Relaxed point defects in InLiSeS15Mg14 (Amm2)

Each is one defect in a periodic cell, named by the atoms that it adds and removes. Nearby atoms may have rearranged, and its site needn't be the most stable one. Unless it was free, the lattice is the bulk crystal's, which may come from another functional.

S in place of one Li atom (In2LiMg28S31Se2, charge -1), loosely relaxed in r2SCAN:
64
Lattice="0 0 10.4451 -7.4149 7.4101 5.2226 -7.4149 -7.4101 5.2226" pbc="T T T"
Mg -1.958 1.879 2.47
Se -0.014 -0.002 2.652
S -2.577 1.747 4.834
Mg -7.405 -3.683 5.249
Mg -3.686 -3.675 5.244
Mg -3.851 -0.232 5.219
S -5.64 1.845 5.198
Mg -3.844 3.742 5.235
S -5.579 -1.929 5.257
Li -7.431 -0.005 5.29
S -7.423 -3.748 7.844
Mg -9.265 -1.909 7.803
Mg -5.533 -1.909 7.8
S -3.661 -0.011 7.822
Mg -9.243 1.832 7.792
Mg -5.528 1.837 7.758
S -3.636 3.63 7.803
S -7.391 3.677 7.835
S -11.066 -0.041 7.884
S -7.388 -0.043 7.873
S -11.077 3.665 7.863
Mg -9.307 5.506 7.907
Mg -5.5 5.497 7.902
S -9.243 -1.981 10.439
S -5.509 -1.896 10.385
In -7.393 -0.016 10.406
Mg -3.698 -0.031 10.393
S -9.254 1.831 10.436
S -5.538 1.857 10.396
S -1.897 1.886 10.404
Mg -7.399 3.821 10.428
S -9.337 5.482 10.449
Mg -7.221 -3.703 10.455
S -12.922 -1.904 10.483
In -14.79 -0.018 10.524
Mg -11.09 -0.024 10.461
S -12.885 1.876 10.49
S -8.118 -5.907 10.774
S -3.786 -0.102 12.913
Mg -9.13 -5.607 13.03
S -11.083 -0.044 13.033
Se -7.407 -0.029 13.03
S -7.407 3.7 13.029
S -3.763 3.737 12.981
Mg -9.223 5.554 12.986
S -7.323 -3.69 13.143
Mg -9.276 -1.944 13.103
Mg -5.494 -1.946 13.086
Mg -9.291 1.879 13.099
Mg -5.514 1.877 13.073
S -11.091 3.689 13.061
Mg -12.897 1.858 13.177
Mg -11.133 -3.615 15.638
S -12.916 -1.886 15.635
S -9.266 -1.888 15.679
Mg -11.087 -0.036 15.674
S -9.21 1.822 15.677
S -12.678 1.895 15.718
Mg -10.984 3.621 15.688
Mg -7.418 3.618 15.654
S -9.281 5.484 15.655
Mg -12.962 -1.861 18.182
Mg -12.917 1.816 18.26
S -14.733 -0.073 18.522

S in place of one Li atom (In2LiMg28S31Se2, charge -3), relaxed in r2SCAN:
64
Lattice="0 0 10.4451 -7.4149 7.4101 5.2226 -7.4149 -7.4101 5.2226" pbc="T T T"
Mg -1.967 -1.964 2.646
Mg -1.966 1.958 2.65
S -2.071 -2.064 5.085
Mg -3.68 -0.005 5.142
S -2.078 2.057 5.081
Mg -3.816 -3.7 5.199
S -5.593 -1.858 5.189
S -5.591 1.85 5.188
Mg -3.817 3.691 5.197
Li -7.414 -0.005 5.26
In -7.414 7.397 5.842
Mg -1.605 -1.599 7.517
Mg -1.592 1.584 7.498
Mg -5.515 1.865 7.75
S -7.413 -3.647 7.815
S -3.612 -3.608 7.81
Mg -9.315 -1.875 7.752
Mg -5.513 -1.875 7.752
S -7.414 -0.005 7.817
S -3.648 -0.002 7.786
Mg -9.313 1.863 7.75
S -7.416 3.646 7.811
S -3.615 3.598 7.813
Se -7.413 7.407 8.302
Mg -7.413 -3.852 10.366
S -9.276 -1.847 10.387
S -5.554 -1.846 10.387
Mg -11.176 -0.003 10.412
In -7.415 -0.007 10.374
Mg -3.651 -0.005 10.414
S -9.274 1.837 10.389
S -5.552 1.835 10.389
Mg -7.414 3.836 10.367
S -12.896 -1.931 10.573
S -12.898 1.923 10.596
S -1.932 1.923 10.597
S -7.411 -7.391 11.407
S -7.414 -3.78 12.993
S -11.066 -0.008 13.014
Se -7.413 -0.002 13.024
S -3.763 -0.008 13.016
S -7.414 3.777 12.997
Mg -12.861 -1.965 13.09
Mg -9.317 -1.947 13.054
Mg -5.51 -1.948 13.052
Mg -9.318 1.937 13.051
Mg -5.51 1.938 13.052
Mg -12.862 1.958 13.096
S -7.417 7.403 13.966
S -12.756 -2.065 15.527
S -12.747 2.058 15.527
Mg -11.011 -3.698 15.645
Mg -7.414 -3.706 15.645
S -9.234 -1.858 15.635
Mg -11.148 -0.005 15.586
S -9.237 1.852 15.633
Mg -11.011 3.694 15.642
Mg -7.412 3.691 15.639
S -9.345 5.477 15.794
Mg -13.235 1.585 17.945
Mg -13.231 -1.592 17.952
S -11.182 -0.005 18.23
S -11.214 -3.609 18.257
S -11.211 3.598 18.257

S in place of one Li atom (In2LiMg28S31Se2, charge +2, atomic moments summing to 0.7 μB), loosely relaxed in r2SCAN:
64
Lattice="0 0 10.4451 -7.4149 7.4101 5.2226 -7.4149 -7.4101 5.2226" pbc="T T T"
S -3.68 -0.002 2.636
S -3.698 3.696 2.669
S -5.596 -5.575 5.234
Mg -3.885 -3.819 5.232
S -5.516 -1.909 5.24
S -1.734 -1.646 5.222
Mg -3.91 -0.006 5.229
S -0.427 -0.008 5.211
S -5.518 1.895 5.232
Mg -3.884 3.804 5.223
S -5.594 5.562 5.229
Li -7.484 -0.006 5.308
S -1.733 1.637 5.256
Mg -9.322 -5.493 7.773
Mg -9.271 -1.861 7.804
Mg -5.551 -1.866 7.812
S -3.691 -0.008 7.83
Mg -9.27 1.85 7.799
Mg -5.553 1.852 7.806
S -3.674 3.662 7.782
Mg -9.32 5.481 7.77
Se -7.41 7.401 7.779
S -7.415 -3.718 7.86
S -11.121 -0.006 7.874
S -7.41 -0.004 7.905
Mg -1.857 1.857 7.906
S -11.107 3.705 7.899
S -7.414 3.701 7.851
S -0.01 -0.002 7.958
S -9.287 -1.956 10.442
S -5.506 -1.881 10.442
S -1.9 -1.896 10.449
In -7.412 -0.006 10.427
In -0.049 -0.007 10.403
S -9.291 1.945 10.448
S -5.506 1.87 10.445
Mg -7.31 3.692 10.449
S -5.526 5.521 10.436
Mg -7.309 -3.707 10.462
Mg -11.127 -0.007 10.459
Mg -3.724 -0.005 10.458
S -1.9 1.884 10.452
S -11.113 -0.005 13.037
Se -7.403 -0.009 13.041
S -11.092 3.731 13.01
S -7.414 3.733 13.05
S -7.413 -3.738 13.06
Mg -12.904 -1.914 13.104
Mg -9.301 -1.903 13.111
Mg -5.516 -1.909 13.101
Mg -12.906 1.898 13.113
Mg -9.301 1.891 13.105
Mg -5.519 1.897 13.095
Mg -9.274 5.543 13.126
Mg -11.108 -3.625 15.679
Mg -7.435 -3.63 15.68
S -9.295 -1.876 15.686
Mg -11.116 -0.004 15.673
S -12.939 1.879 15.688
S -9.293 1.865 15.679
Mg -11.109 3.612 15.676
Mg -7.434 3.619 15.673
Mg -12.968 -1.847 18.237
Mg -12.967 1.839 18.242

S in place of one Mg atom (In2Li2Mg27S31Se2, charge +2), loosely relaxed in r2SCAN:
64
Lattice="0 0 10.4451 -7.4149 7.4101 5.2226 -7.4149 -7.4101 5.2226" pbc="T T T"
S -3.706 -0.037 2.623
Mg -1.899 1.891 2.642
S -5.602 -5.593 5.209
Mg -3.708 0.185 5.216
S -5.563 1.847 5.224
S -1.848 1.843 5.224
Mg -3.705 3.625 5.217
S -5.558 5.517 5.203
S -5.345 -1.997 5.286
S -2.068 -1.999 5.285
S -3.703 -3.32 5.474
S -3.706 -3.65 7.596
S -7.387 -3.695 7.811
Mg -9.285 -1.867 7.787
S -7.405 -0.01 7.837
S -3.705 -0.026 7.816
Mg -9.284 1.854 7.821
Mg -5.557 1.86 7.793
S -7.436 3.689 7.837
S -3.707 3.683 7.827
Mg -9.33 5.475 7.768
Mg -5.635 -1.781 7.897
S -11.122 3.698 7.877
Mg -5.516 5.497 7.864
Se -7.479 7.337 7.877
S -5.478 -5.471 10.394
Mg -7.425 -3.774 10.431
S -9.269 -1.891 10.427
S -5.518 -1.899 10.404
Mg -11.123 -0.003 10.43
In -7.43 0.001 10.425
Mg -3.707 0.002 10.443
S -9.227 1.819 10.432
S -5.511 1.837 10.434
S -1.902 1.835 10.434
Mg -7.333 3.636 10.434
S -5.591 5.534 10.445
Mg -9.27 -5.549 13.016
Mg -5.498 -1.934 12.994
S -11.121 0.012 13.031
Mg -13.006 1.811 13.045
Mg -9.237 1.812 13.046
S -7.439 3.715 13.032
S -7.39 -3.721 13.058
Mg -9.312 -1.915 13.087
Se -7.351 -0.071 13.099
Mg -5.513 1.89 13.087
S -3.707 3.698 13.051
Mg -9.191 5.627 13.121
S -7.422 7.399 13.059
Mg -11.121 -0.013 15.646
S -9.347 1.937 15.617
S -9.308 5.514 15.626
Mg -7.492 -3.773 15.656
Mg -11.122 -3.609 15.666
S -9.239 -1.878 15.667
Li -14.587 0.217 15.742
Li -7.654 0.214 15.743
Mg -7.402 3.637 15.654
Mg -11.119 3.663 15.885
Mg -12.957 -1.866 18.232
S -11.12 0.007 18.27
Mg -12.958 1.852 18.269
In -14.806 0.006 20.871

S in place of one Mg atom (In2Li2Mg27S31Se2, charge -2), loosely relaxed in r2SCAN:
64
Lattice="0 0 10.4451 -7.4149 7.4101 5.2226 -7.4149 -7.4101 5.2226" pbc="T T T"
Mg -1.885 -1.878 2.594
S -5.709 -5.305 5.053
Mg -3.712 -3.615 5.161
S -5.538 -1.822 5.174
S -1.879 -1.819 5.168
Mg -3.711 0.006 5.179
S -5.545 1.838 5.184
S -1.879 1.836 5.183
Mg -3.708 3.633 5.212
S -5.609 5.425 5.184
Li -7.465 -0.024 5.264
Mg -5.497 -5.401 7.71
S -7.43 3.669 7.749
Mg -9.286 -5.533 7.837
S -7.402 -3.698 7.815
S -3.71 -3.542 7.801
Mg -9.317 -1.868 7.842
Mg -5.578 -1.82 7.766
Mg -1.848 -1.812 7.753
S -7.429 -0.009 7.837
S -3.711 -0.009 7.805
Mg -5.573 1.793 7.767
Mg -1.851 1.803 7.761
Mg -9.323 1.851 7.758
S -3.718 3.517 7.822
Mg -5.627 5.318 7.787
S -9.14 2.121 10.256
Mg -7.414 -3.774 10.393
S -9.214 -2.001 10.413
S -5.553 -1.842 10.408
S -1.863 -1.84 10.405
In -14.652 0.033 10.386
In -7.63 0.038 10.395
Mg -3.718 -0.005 10.409
S -5.547 1.84 10.419
S -1.886 1.835 10.415
Mg -7.392 3.803 10.412
S -5.573 5.452 10.523
S -11.014 0.666 12.06
S -7.414 -3.735 12.978
S -3.716 -3.668 12.977
Mg -9.246 -2.077 13.049
Mg -5.539 -1.878 13.039
Se -14.761 0.004 13.02
Se -7.481 -0.005 13.028
S -3.705 0 13.007
Mg -9.269 2.048 13.025
S -7.417 3.726 13.036
S -3.709 3.661 13.05
Mg -5.536 1.87 13.057
S -7.408 7.402 13.053
S -11.173 -0.689 13.537
Mg -7.443 -3.614 15.643
S -12.931 1.885 15.596
S -9.314 1.89 15.605
Mg -7.409 3.648 15.62
Mg -11.135 3.683 15.609
Mg -11.126 -3.671 15.665
Li -14.776 -0.01 15.698
S -9.255 -1.961 15.75
Mg -11.127 0.026 15.841
Mg -12.93 1.853 18.207
Mg -12.914 -1.854 18.284
S -11.123 0.012 18.26

S in place of one Mg atom (In2Li2Mg27S31Se2, charge -4), loosely relaxed in r2SCAN:
64
Lattice="0 0 10.4451 -7.4149 7.4101 5.2226 -7.4149 -7.4101 5.2226" pbc="T T T"
Mg -1.877 -1.861 2.584
S -5.659 -5.246 5.066
Mg -3.713 -3.594 5.154
S -5.53 -1.811 5.176
S -1.888 -1.807 5.172
Mg -3.712 0.008 5.178
S -5.541 1.833 5.183
S -1.885 1.83 5.184
Mg -3.71 3.613 5.212
S -5.561 5.367 5.188
Li -7.442 -0.018 5.259
Mg -5.514 -5.399 7.69
S -7.434 -0.012 7.703
Mg -9.278 -5.545 7.825
S -7.409 -3.69 7.815
S -3.708 -3.543 7.79
Mg -5.588 -1.811 7.769
Mg -1.834 -1.802 7.761
S -3.711 -0.015 7.801
Mg -9.314 1.839 7.779
Mg -5.581 1.777 7.778
Mg -1.841 1.784 7.775
S -3.716 3.504 7.816
S -7.431 3.666 7.75
Mg -5.63 5.327 7.755
Mg -9.312 -1.854 7.859
S -9.186 2.177 10.278
Mg -7.416 -3.766 10.387
S -9.264 -2.059 10.417
S -5.501 -1.869 10.401
S -1.921 -1.88 10.398
In -14.661 0.027 10.392
In -7.612 0.03 10.404
Mg -3.711 -0.001 10.408
S -5.498 1.867 10.43
S -1.93 1.868 10.426
Mg -7.391 3.804 10.415
S -5.558 5.444 10.538
S -11.036 0.657 12.071
S -7.416 -3.736 12.977
S -3.714 -3.659 12.977
Mg -9.242 -2.066 13.021
Mg -5.546 -1.864 13.031
S -3.707 -0.002 13.008
Mg -5.544 1.861 13.048
Mg -9.263 2.04 12.982
S -7.415 3.728 13.038
Se -14.752 0.006 13.144
S -3.708 3.654 13.053
Se -7.487 -0.002 13.153
S -11.171 -0.703 13.549
Mg -7.442 -3.614 15.643
S -12.916 1.893 15.6
S -9.329 1.898 15.603
Mg -11.133 3.687 15.608
Mg -7.41 3.654 15.613
Mg -11.127 -3.684 15.666
Li -14.784 -0.004 15.694
S -9.267 -1.97 15.761
Mg -11.121 0.034 15.842
S -14.818 -0.009 18.141
Mg -12.941 1.842 18.225
Mg -12.926 -1.843 18.299
S -11.123 0.017 18.253

S in place of one Mg atom (In2Li2Mg27S31Se2, charge +1, atomic moments summing to 0.7 μB), loosely relaxed in r2SCAN:
64
Lattice="0 0 10.4451 -7.4149 7.4101 5.2226 -7.4149 -7.4101 5.2226" pbc="T T T"
Mg -1.895 1.887 2.643
S -3.718 -3.705 2.661
S -5.669 -5.66 5.208
S -1.756 -1.747 5.249
Mg -3.607 0.085 5.215
S -5.542 1.805 5.219
Mg -3.717 3.616 5.215
S -5.537 5.49 5.197
S -5.383 -2.027 5.301
S -3.864 -3.446 5.517
S -3.733 -3.661 7.609
S -7.394 -3.697 7.815
Mg -9.282 -1.87 7.787
S -11.109 0.003 7.825
S -7.416 -0.005 7.842
S -3.709 -0.02 7.827
Mg -9.294 1.875 7.827
Mg -5.546 1.858 7.786
S -7.419 3.677 7.812
S -3.697 3.691 7.825
Se -7.447 7.36 7.834
Mg -5.63 -1.784 7.895
Mg -9.314 5.484 7.904
Mg -5.512 5.497 7.86
S -9.271 -5.512 10.444
S -5.5 -5.494 10.409
Mg -7.42 -3.772 10.435
S -9.268 -1.871 10.427
S -5.518 -1.904 10.411
Mg -11.132 0.004 10.427
In -7.434 0.026 10.434
Mg -3.711 0.006 10.441
S -9.236 1.839 10.437
S -5.541 1.86 10.428
S -1.918 1.86 10.432
Mg -7.401 3.771 10.429
Mg -9.268 -5.553 13.011
Mg -5.497 -1.923 13.017
S -11.113 0.013 13.026
Mg -9.25 1.838 13.048
S -7.418 3.701 13.045
S -3.702 3.695 13.049
Mg -9.194 5.614 13.008
S -7.392 -3.72 13.06
Mg -9.305 -1.91 13.084
Se -7.369 -0.056 13.098
S -3.707 -0.031 13.054
Mg -12.999 1.817 13.063
Mg -5.509 1.884 13.084
Mg -11.123 -0.01 15.645
S -9.355 1.934 15.619
Mg -7.399 3.624 15.649
S -9.32 5.502 15.607
In -7.436 7.366 15.638
Mg -7.486 -3.757 15.659
Mg -11.107 -3.616 15.664
S -12.929 -1.873 15.659
S -9.23 -1.866 15.666
Li -14.721 0.075 15.737
Li -7.636 0.215 15.747
Mg -11.135 3.65 15.886
Mg -12.953 -1.868 18.224
S -14.82 -0.002 18.297
Mg -12.961 1.845 18.266

S in place of one Mg atom (In2Li2Mg27S31Se2, charge -1, atomic moments summing to 0.7 μB), loosely relaxed in r2SCAN:
64
Lattice="0 0 10.4451 -7.4149 7.4101 5.2226 -7.4149 -7.4101 5.2226" pbc="T T T"
Mg -1.895 -1.88 2.604
Mg -1.882 1.878 2.616
S -5.661 -5.356 5.138
Mg -3.706 -3.586 5.163
S -5.546 -1.828 5.181
S -1.868 -1.829 5.179
Mg -3.708 0.007 5.183
S -5.543 1.838 5.184
S -1.874 1.838 5.188
Mg -3.707 3.632 5.201
S -5.624 5.412 5.197
Li -7.448 -0.01 5.255
Mg -5.563 -5.354 7.79
S -7.433 -3.665 7.812
S -3.713 -3.586 7.806
Mg -9.333 -1.853 7.837
Mg -5.575 -1.819 7.765
Mg -1.844 -1.815 7.762
S -7.436 -0.012 7.834
S -3.708 -0.019 7.813
Mg -9.327 1.837 7.76
Mg -5.566 1.792 7.763
Mg -1.849 1.797 7.765
S -3.707 3.54 7.816
S -7.453 3.645 7.784
Mg -5.631 5.287 7.774
S -9.148 2.069 10.308
Mg -7.415 -3.776 10.413
S -9.204 -2.004 10.433
S -5.546 -1.85 10.412
S -1.874 -1.853 10.41
In -14.7 -0.009 10.392
In -7.55 -0.004 10.389
Mg -3.711 -0.001 10.417
S -5.546 1.847 10.413
S -1.869 1.842 10.416
Mg -7.379 3.809 10.424
S -5.546 5.491 10.461
S -11.031 0.621 11.866
S -7.383 -3.759 13.027
S -3.715 -3.685 12.998
Mg -9.234 -2.098 13.037
Mg -5.535 -1.875 13.049
Se -14.764 0.005 13.023
Se -7.502 0.006 13.021
S -3.711 0.002 13.011
Mg -9.26 2.075 13.008
S -7.4 3.749 13.026
S -3.71 3.674 13.038
Mg -5.537 1.874 13.057
S -11.199 -0.578 13.452
S -12.934 1.892 15.603
S -9.319 1.888 15.589
Mg -7.415 3.635 15.624
Mg -11.128 3.678 15.628
Mg -11.122 -3.667 15.653
Mg -7.446 -3.606 15.659
S -9.281 -1.92 15.684
Li -14.793 -0.001 15.702
Mg -11.118 0.046 15.838
Mg -12.92 1.838 18.223
Mg -12.911 -1.848 18.275
S -14.807 -0.004 18.286
S -11.122 0.013 18.263

S in place of one Mg atom (In2Li2Mg27S31Se2, charge -3, atomic moments summing to 0.6 μB), loosely relaxed in r2SCAN:
64
Lattice="0 0 10.4451 -7.4149 7.4101 5.2226 -7.4149 -7.4101 5.2226" pbc="T T T"
Mg -1.881 -1.87 2.59
Mg -1.871 1.87 2.608
S -5.679 -5.275 5.058
Mg -3.711 -3.608 5.156
S -5.533 -1.815 5.175
S -1.884 -1.816 5.172
Mg -3.708 0.007 5.177
S -5.539 1.834 5.183
S -1.881 1.836 5.184
Mg -3.709 3.629 5.21
S -5.587 5.396 5.19
Li -7.456 -0.019 5.261
Mg -5.521 -5.388 7.719
S -7.406 -3.693 7.816
S -3.709 -3.535 7.792
Mg -5.583 -1.811 7.765
Mg -1.838 -1.806 7.759
S -7.43 -0.009 7.766
S -3.711 -0.012 7.8
Mg -9.314 1.845 7.769
Mg -5.576 1.785 7.77
Mg -1.844 1.789 7.769
S -3.714 3.506 7.815
S -7.427 3.669 7.751
Mg -5.619 5.324 7.775
Mg -9.315 -1.856 7.851
S -9.157 2.14 10.273
Mg -7.417 -3.765 10.391
S -9.24 -2.02 10.416
S -5.528 -1.853 10.404
S -1.892 -1.859 10.402
In -14.644 0.032 10.388
In -7.618 0.032 10.392
Mg -3.711 -0.003 10.408
S -5.524 1.848 10.424
S -1.903 1.848 10.422
Mg -7.392 3.8 10.416
S -5.566 5.445 10.537
S -11.075 0.665 12.075
S -7.413 -3.738 12.976
S -3.71 -3.669 12.979
Mg -9.235 -2.078 13.023
Mg -5.54 -1.873 13.035
S -3.71 -0.002 13.008
Mg -9.281 2.04 12.983
S -7.42 3.724 13.039
Se -14.756 0.002 13.088
Se -7.488 -0.001 13.091
Mg -5.541 1.87 13.053
S -3.707 3.662 13.052
S -11.148 -0.703 13.543
Mg -7.441 -3.613 15.639
S -12.926 1.891 15.599
S -9.322 1.893 15.6
Mg -7.41 3.649 15.616
Mg -11.129 3.687 15.608
Mg -11.125 -3.683 15.665
Li -14.781 -0.011 15.7
S -9.262 -1.965 15.759
Mg -11.123 0.03 15.838
S -14.818 -0.007 18.205
Mg -12.936 1.847 18.215
Mg -12.925 -1.851 18.295
S -11.124 0.016 18.254

S in place of one In atom (InLi2Mg28S31Se2, charge +1), loosely relaxed in r2SCAN:
64
Lattice="0 0 10.4451 -7.4149 7.4101 5.2226 -7.4149 -7.4101 5.2226" pbc="T T T"
Mg -1.904 1.893 2.651
S -5.699 -5.691 5.246
Mg -7.424 -3.643 5.228
Mg -3.61 -3.538 5.228
S -5.529 -1.915 5.229
S -1.83 -1.815 5.216
Mg -3.712 -0.002 5.216
S -1.836 1.818 5.214
S -5.534 1.899 5.228
Mg -3.631 3.541 5.228
S -5.677 5.66 5.191
Li -7.418 -0.003 5.3
Se -7.417 7.398 7.695
S -7.418 -3.698 7.845
S -3.703 -3.699 7.827
Mg -9.278 -1.861 7.798
Mg -5.555 -1.863 7.798
Mg -1.833 -1.832 7.799
S -11.125 -0.003 7.838
S -3.712 -0.003 7.836
Mg -1.838 1.823 7.796
Mg -9.281 1.853 7.792
Mg -5.553 1.854 7.791
S -11.137 3.682 7.844
S -7.417 3.69 7.835
S -3.699 3.687 7.836
S -7.417 0 7.892
Mg -9.321 5.502 7.865
Mg -5.515 5.502 7.871
Mg -7.414 -3.788 10.446
S -9.325 -1.902 10.438
S -5.511 -1.901 10.437
Mg -11.126 -0.01 10.444
In -7.415 -0.008 10.423
Mg -3.699 -0.012 10.445
S -9.328 1.891 10.433
S -5.51 1.887 10.432
Mg -7.415 3.783 10.437
S -14.815 0.007 10.488
S -1.739 1.739 10.47
S -11.123 -0.01 13.044
Se -7.416 -0.008 13.04
S -3.714 -0.01 13.048
S -7.417 3.709 13.035
Mg -5.587 5.578 13.014
S -7.417 -3.732 13.053
Mg -9.308 -1.907 13.1
Mg -5.525 -1.91 13.099
Mg -12.932 1.893 13.103
Mg -9.31 1.894 13.094
Mg -5.523 1.895 13.094
S -3.719 3.716 13.06
S -7.415 -7.408 13.175
S -9.175 5.64 15.638
Mg -11.203 -3.555 15.674
S -9.305 -1.905 15.675
S -12.991 -1.824 15.661
Mg -11.12 -0.001 15.66
S -12.988 1.824 15.659
S -9.302 1.893 15.674
Mg -11.187 3.559 15.672
Mg -7.424 3.639 15.654
Li -14.825 0.001 15.816
Mg -12.996 1.824 18.234

Se in place of one Li atom (In2LiMg28S30Se3, charge +1), loosely relaxed in r2SCAN:
64
Lattice="0 0 10.4451 -7.4149 7.4101 5.2226 -7.4149 -7.4101 5.2226" pbc="T T T"
Mg -1.901 1.897 2.586
Mg -3.757 -3.681 5.223
Mg -7.414 -3.647 5.226
S -5.519 -1.874 5.231
S -1.791 -1.784 5.201
Mg -3.775 -0.007 5.217
S -5.519 1.864 5.225
Mg -3.762 3.676 5.218
S -5.485 5.479 5.209
Li -7.413 -0.005 5.298
S -1.787 1.773 5.257
Se -7.414 -7.409 7.653
S -7.415 -3.703 7.842
S -3.706 -3.7 7.832
Mg -9.276 -1.862 7.797
Mg -5.552 -1.863 7.797
S -11.124 -0.007 7.841
S -3.704 -0.007 7.841
Mg -9.276 1.853 7.791
Mg -5.553 1.853 7.791
S -7.414 3.688 7.826
S -3.705 3.691 7.831
Mg -9.312 5.507 7.801
Mg -5.516 5.506 7.801
Mg -1.859 -1.857 7.854
S -7.415 -0.002 7.888
Mg -1.856 1.848 7.867
S -9.288 -1.905 10.433
S -5.538 -1.908 10.433
Mg -11.132 -0.004 10.447
In -7.414 -0.004 10.417
Mg -3.695 -0.004 10.447
S -12.9 1.924 10.444
S -9.289 1.898 10.435
S -5.541 1.896 10.435
S -1.928 1.923 10.444
Mg -7.415 3.706 10.432
Se -7.413 -7.407 10.47
Mg -7.414 -3.711 10.454
S -11.122 -0.002 13.045
Se -7.414 -0.007 13.037
S -3.706 -0.001 13.046
Mg -12.927 1.896 13.03
S -7.414 3.722 13.044
S -7.414 -3.725 13.059
Mg -9.312 -1.904 13.099
Mg -5.516 -1.904 13.099
Mg -9.313 1.896 13.092
Mg -5.516 1.896 13.092
S -7.414 7.4 13.281
S -13.036 -1.785 15.645
In -7.414 7.405 15.636
Mg -11.068 -3.681 15.668
S -9.307 -1.873 15.676
Mg -11.052 -0.006 15.662
S -13.042 1.771 15.701
S -9.311 1.865 15.67
Mg -7.414 3.637 15.661
Mg -11.066 3.676 15.664
S -9.342 5.479 15.654
S -11.123 -3.7 18.277
Mg -12.969 -1.858 18.299
Mg -12.972 1.848 18.312
S -11.123 3.691 18.276

Se in place of one Li atom (In2LiMg28S30Se3, charge +3), relaxed in r2SCAN:
64
Lattice="0 0 10.4451 -7.4149 7.4101 5.2226 -7.4149 -7.4101 5.2226" pbc="T T T"
S -3.683 -0.002 2.607
Mg -1.932 1.931 2.609
S -5.599 -5.587 5.225
Mg -3.78 -3.707 5.224
Mg -7.416 -3.608 5.232
S -5.509 -1.899 5.233
S -1.792 -1.781 5.197
Mg -3.803 -0.007 5.224
Se 0.001 0 5.186
S -1.791 1.772 5.245
S -5.509 1.885 5.224
Mg -7.412 3.601 5.223
Mg -3.789 3.708 5.217
S -5.602 5.582 5.225
Li -7.412 -0.005 5.303
S -3.698 -3.697 7.834
Mg -9.273 -1.857 7.799
Mg -5.553 -1.857 7.8
Mg -1.885 -1.885 7.823
Mg -9.272 1.845 7.793
Mg -5.557 1.844 7.793
Mg -1.879 1.875 7.832
S -7.414 3.704 7.839
S -3.696 3.685 7.832
Mg -9.344 5.47 7.828
Mg -5.483 5.471 7.824
S -7.413 -3.723 7.853
S -11.145 -0.007 7.852
S -7.414 -0.003 7.908
S -3.682 -0.006 7.85
Se -7.414 7.407 7.949
S -9.315 -1.922 10.43
S -5.509 -1.922 10.431
In -7.415 -0.002 10.423
S -9.324 1.913 10.44
S -5.51 1.913 10.439
Mg -7.417 3.677 10.443
Mg -7.413 -3.686 10.463
Mg -11.099 -0.007 10.456
Mg -3.73 -0.003 10.455
Se -7.414 -0.008 13.027
S -7.415 7.404 12.99
S -7.414 -3.739 13.065
Mg -9.303 -1.897 13.099
Mg -5.524 -1.897 13.1
S -11.145 0 13.054
Mg -12.896 1.93 13.054
Mg -9.302 1.891 13.092
Mg -5.525 1.89 13.092
S -7.413 3.743 13.052
S -3.717 3.714 13.058
In -7.413 7.408 15.538
S -13.034 -1.785 15.641
S -9.227 -5.589 15.67
Mg -11.042 -3.712 15.67
S -9.319 -1.895 15.677
Mg -11.025 -0.004 15.67
S -13.04 1.769 15.689
S -9.319 1.889 15.669
Mg -11.044 3.704 15.662
S -9.226 5.583 15.673
Mg -12.943 -1.883 18.268
Mg -12.949 1.874 18.276
S -11.132 3.685 18.277

Se in place of one Li atom (In2LiMg28S30Se3, charge -1), relaxed in r2SCAN:
64
Lattice="0 0 10.4451 -7.4149 7.4101 5.2226 -7.4149 -7.4101 5.2226" pbc="T T T"
Mg -3.764 -3.739 5.236
S -5.553 -1.916 5.225
Mg -4.005 -0.063 5.204
S -5.517 1.876 5.235
Mg -3.828 3.745 5.229
In -7.409 7.403 5.234
Li -7.473 -0.018 5.302
Se -1.555 0.245 5.298
Mg -1.827 1.795 7.718
S -7.359 -3.658 7.785
Mg -9.259 -1.862 7.802
Mg -5.529 -1.873 7.8
S -11.109 -0.006 7.84
Mg -9.26 1.844 7.802
Mg -5.532 1.855 7.811
S -11.11 3.673 7.829
S -7.38 3.661 7.807
S -3.687 3.683 7.848
Mg -9.293 -5.487 7.878
S -7.388 -0.004 7.866
S -3.744 -0.02 7.914
Mg -9.294 5.488 7.919
S -9.18 -4.899 10.379
Mg -7.159 -3.659 10.449
S -12.923 -1.896 10.447
S -9.28 -1.789 10.433
S -5.499 -1.846 10.446
In -7.412 0.006 10.421
S -9.266 1.819 10.44
S -5.53 1.863 10.445
Mg -11.106 0.002 10.451
Mg -3.664 0.003 10.46
S -12.906 1.883 10.456
Mg -7.296 3.708 10.451
S -9.255 5.139 10.463
Se -14.816 -0.009 13.004
S -3.719 -0.009 13.016
Mg -9.252 5.55 12.999
S -7.379 -3.719 13.09
Mg -12.921 -1.903 13.133
Mg -9.295 -1.914 13.088
Mg -5.495 -1.923 13.093
S -11.108 -0.01 13.053
Se -7.386 -0.011 13.068
Mg -12.922 1.885 13.129
Mg -9.296 1.887 13.097
Mg -5.498 1.905 13.09
S -11.106 3.693 13.077
S -7.384 3.69 13.094
S -9.314 -5.498 15.666
Mg -7.432 -3.663 15.664
Mg -11.102 -3.602 15.668
S -12.919 -1.896 15.668
S -9.269 -1.857 15.673
Mg -11.147 -0.014 15.665
S -9.253 1.834 15.68
S -12.893 1.892 15.677
Mg -11.069 3.589 15.674
Mg -7.425 3.637 15.672
S -9.31 5.478 15.667
Mg -12.968 -1.85 18.208
Mg -12.964 1.828 18.223
S -11.126 -3.68 18.255
S -14.782 -0.021 18.464
